Relaxed surfaces of Cs2LiBiF6 (Fm-3m)

Miller indices refer to the conventional cell with roughly a = 9.1 Å. A slab's termination, or an adsorbate's site, needn't be the most stable one. Unless it was free, the lattice is the bulk crystal's, which may come from another functional.

A (111) slab (6 Bi, 12 Cs, 36 F and 6 Li atoms), relaxed in r2SCAN with the first 22 atoms held:
60
Lattice="6.2937 0 0 0 10.901 0 0 0 31.7964" pbc="T T F"
Li 0 3.634 13.329
Li 3.147 9.084 13.329
Cs 3.147 1.817 14.613
F 0 1.86 14.583
F 1.536 4.52 14.583
F 4.758 4.52 14.583
Cs 0 7.267 14.613
F 3.147 7.311 14.583
F 1.611 9.971 14.583
F 4.683 9.971 14.583
Bi 0 0 15.898
Bi 3.147 5.451 15.898
F 1.611 0.93 17.213
F 4.683 0.93 17.213
Cs 0 3.634 17.183
F 3.147 3.59 17.213
F 1.536 6.381 17.213
F 4.758 6.381 17.213
F 0 9.041 17.213
Cs 3.147 9.084 17.183
Li 3.147 1.817 18.468
Li 0 7.267 18.468
Li 0 10.886 8.945
F 1.489 0.857 9.331
F 4.805 0.857 9.331
Cs 0 3.781 9.306
F 0 9.168 9.388
F 3.147 3.566 9.535
Cs 3.147 8.927 9.467
F 1.503 6.408 9.558
F 4.791 6.408 9.558
Bi 3.147 1.76 10.7
Bi 0 7.308 10.827
F 1.556 2.703 11.979
F 4.738 2.703 11.979
F 0 5.389 12.024
Cs 3.147 5.444 11.988
F 1.697 8.251 12.128
F 4.597 8.251 12.128
F 3.147 10.816 12.129
Cs 0 10.883 12.162
Cs 0 0.018 19.634
F 3.147 0.085 19.667
F 1.697 2.65 19.668
F 4.597 2.65 19.668
F 0 5.512 19.773
Cs 3.147 5.457 19.808
F 1.556 8.198 19.817
F 4.738 8.198 19.817
Bi 0 3.593 20.969
Bi 3.147 9.141 21.096
F 1.503 4.493 22.238
F 4.791 4.493 22.238
Cs 3.147 1.974 22.329
F 3.147 7.335 22.261
F 0 1.733 22.408
Cs 0 7.12 22.49
F 1.489 10.044 22.466
F 4.805 10.044 22.466
Li 0 0.015 22.851

A (111) slab (3 Bi, 6 Cs, 18 F and 3 Li atoms), relaxed in r2SCAN with the first 10 atoms held:
30
Lattice="6.2937 0 0 -3.1469 5.4505 0 0 0 30.5423" pbc="T T F"
Li 0 3.634 13.329
Cs 3.147 1.817 14.613
F 0 1.86 14.583
F -1.536 4.52 14.583
F 1.536 4.52 14.583
Bi 0 0 15.898
F 1.611 0.93 17.213
F 4.683 0.93 17.213
Cs 0 3.634 17.183
F 3.147 3.59 17.213
Li 0 0 8.934
F 1.505 0.869 9.236
F 4.789 0.869 9.236
F 3.147 3.713 9.236
Cs 0 3.634 9.287
Bi 3.147 1.817 10.609
F -1.535 2.748 11.798
F 1.535 2.748 11.798
F 0 5.406 11.798
Cs 0 0 12.291
Li 3.147 1.817 18.946
F 3.147 0.103 19.688
F 1.662 2.674 19.688
F 4.631 2.674 19.688
Cs 0 0 19.972
Bi 0 3.634 21.1
F 0 1.885 22.349
F -1.515 4.508 22.349
F 1.515 4.508 22.349
Cs 3.147 1.817 22.736

A (110) slab (4 Bi, 8 Cs, 24 F and 4 Li atoms), relaxed in r2SCAN with the first 16 atoms held:
40
Lattice="6.2937 0 0 0 8.9006 0 0 0 29.0424" pbc="T T F"
Li 0 0 12.948
F 0 2.172 12.948
Cs 3.147 2.225 12.948
Bi 0 4.45 12.948
F 0 6.728 12.948
Cs 3.147 6.675 12.948
F 1.536 0 14.484
F 4.758 0 14.484
F 1.611 4.45 14.559
F 4.683 4.45 14.559
Bi 3.147 0 16.095
Cs 0 2.225 16.095
F 3.147 2.278 16.095
Li 3.147 4.45 16.095
F 3.147 6.622 16.095
Cs 0 6.675 16.095
F 1.55 0 8.371
F 4.744 0 8.371
Cs 0 2.135 9.678
Cs 0 6.766 9.678
Bi 3.147 0 9.797
F 3.147 2.375 9.852
F 3.147 6.526 9.852
Li 3.147 4.45 10.291
F 1.581 4.45 11.279
F 4.713 4.45 11.279
F 1.472 0 11.481
F 4.822 0 11.481
F 1.675 4.45 17.562
F 4.619 4.45 17.562
F 1.566 0 17.764
F 4.727 0 17.764
Li 0 0 18.751
F 0 2.075 19.19
Bi 0 4.45 19.245
F 0 6.825 19.19
Cs 3.147 2.315 19.365
Cs 3.147 6.585 19.365
F 1.597 4.45 20.671
F 4.697 4.45 20.671

A (210) slab (6 Bi, 12 Cs, 36 F and 6 Li atoms), relaxed in r2SCAN with the first 30 atoms held:
60
Lattice="8.9006 0 0 -4.4503 9.9512 0 0 0 29.3877" pbc="T T F"
F 4.45 1.019 12.17
F -2.172 5.971 12.218
Li 0 5.971 12.218
F 2.172 5.971 12.218
Bi 4.45 5.971 12.218
F 0 0.971 12.265
Cs 2.225 2.985 13.213
Cs 6.675 2.985 13.213
F 0 7.914 13.189
F 4.45 8.008 13.237
Li 0 0 14.208
F 2.172 0 14.208
Bi 4.45 0 14.208
F 6.728 0 14.208
F 0 4.999 14.161
F 4.45 4.952 14.256
F 0 1.943 15.18
F 4.45 2.038 15.227
Cs -2.225 6.966 15.203
Cs 2.225 6.966 15.203
Bi 0 3.98 16.198
F 2.278 3.98 16.198
Li 4.45 3.98 16.198
F 6.622 3.98 16.198
F 0 8.932 16.246
F 4.45 8.98 16.151
Cs 2.225 0.995 17.193
Cs 6.675 0.995 17.193
F 4.45 5.923 17.17
F 0 6.018 17.217
F 0 3.257 8.367
Cs -2.03 5.129 9.304
Cs 2.03 5.129 9.304
F 4.45 9.886 9.355
Bi 0 1.947 10.166
F 4.45 6.836 10.18
F 2.362 2.017 10.259
F 6.538 2.017 10.259
F 0 6.851 10.401
Li 4.45 2.167 10.69
F 4.45 3.957 11.081
Cs -2.175 8.881 11.092
Cs 2.175 8.881 11.092
F 0 4.001 11.308
Li 0 8.18 17.964
F -2.153 7.873 18.148
F 2.153 7.873 18.148
F 0 3.064 18.343
Bi 4.45 7.969 18.254
F 4.45 2.686 18.518
F 0 9.891 18.959
F 0 0.134 19.089
Cs 2.308 4.963 19.347
Cs 6.592 4.963 19.347
Li 0 1.791 19.714
F 2.24 1.986 20.09
F 6.661 1.986 20.09
F 4.45 6.801 20.084
Bi 4.45 1.692 20.374
F 4.45 3.719 21.014

A (331) slab (6 Bi, 12 Cs, 36 F and 6 Li atoms), relaxed in r2SCAN with the first 21 atoms held:
60
Lattice="6.2937 0 0 3.1469 13.7168 0 0 0 29.7256" pbc="T T F"
Li 6.294 1.444 12.821
F 3.147 13.046 13.319
Cs 6.294 12.995 13.331
F 1.611 6.145 13.368
F 4.683 6.145 13.368
Bi 3.147 10.829 13.842
F 1.536 1.796 14.316
F 4.758 1.796 14.316
F 3.147 8.612 14.364
Cs 6.294 8.663 14.352
Li 3.147 6.497 14.863
Cs 6.294 4.332 15.373
F 3.147 4.383 15.361
F 4.758 11.199 15.41
F 7.83 11.199 15.41
Bi 3.147 2.166 15.884
Cs 0 0 16.394
F 1.611 6.85 16.358
F 4.683 6.85 16.358
F 6.294 13.665 16.406
Li 6.294 11.551 16.905
F 1.552 0.37 8.408
F 4.742 0.37 8.408
Cs 6.294 2.879 9.027
F 3.147 2.59 9.369
Bi 3.147 0.531 9.811
Cs 3.147 12.298 10.091
F 1.539 5.368 10.285
F 4.755 5.368 10.285
F 6.294 11.743 10.349
Cs 3.147 7.802 11.023
F 6.294 8.299 11.148
Li 6.294 10.162 11.233
F 1.473 1.094 11.471
F 4.821 1.094 11.471
Bi 6.294 5.895 11.698
Cs 3.147 3.601 12.135
F 4.716 10.385 12.323
F 7.871 10.385 12.323
F 6.294 3.805 12.366
Cs 3.147 9.473 17.239
F 6.294 9.182 17.496
F 1.591 2.541 17.567
F 4.703 2.541 17.567
Bi 6.294 7.067 17.922
Cs 3.147 5.027 18.412
F 4.847 11.825 18.352
F 7.741 11.825 18.352
Li 6.294 2.754 18.514
F 6.294 4.726 18.583
F 6.294 1.021 19.459
F 4.637 7.608 19.461
F 7.95 7.608 19.461
Cs 3.147 0.655 19.559
Bi 3.147 12.396 19.916
Li 3.147 8.358 20.121
F 3.147 10.133 20.362
Cs 6.294 10.202 20.538
F 4.72 12.549 21.349
F 7.867 12.549 21.349
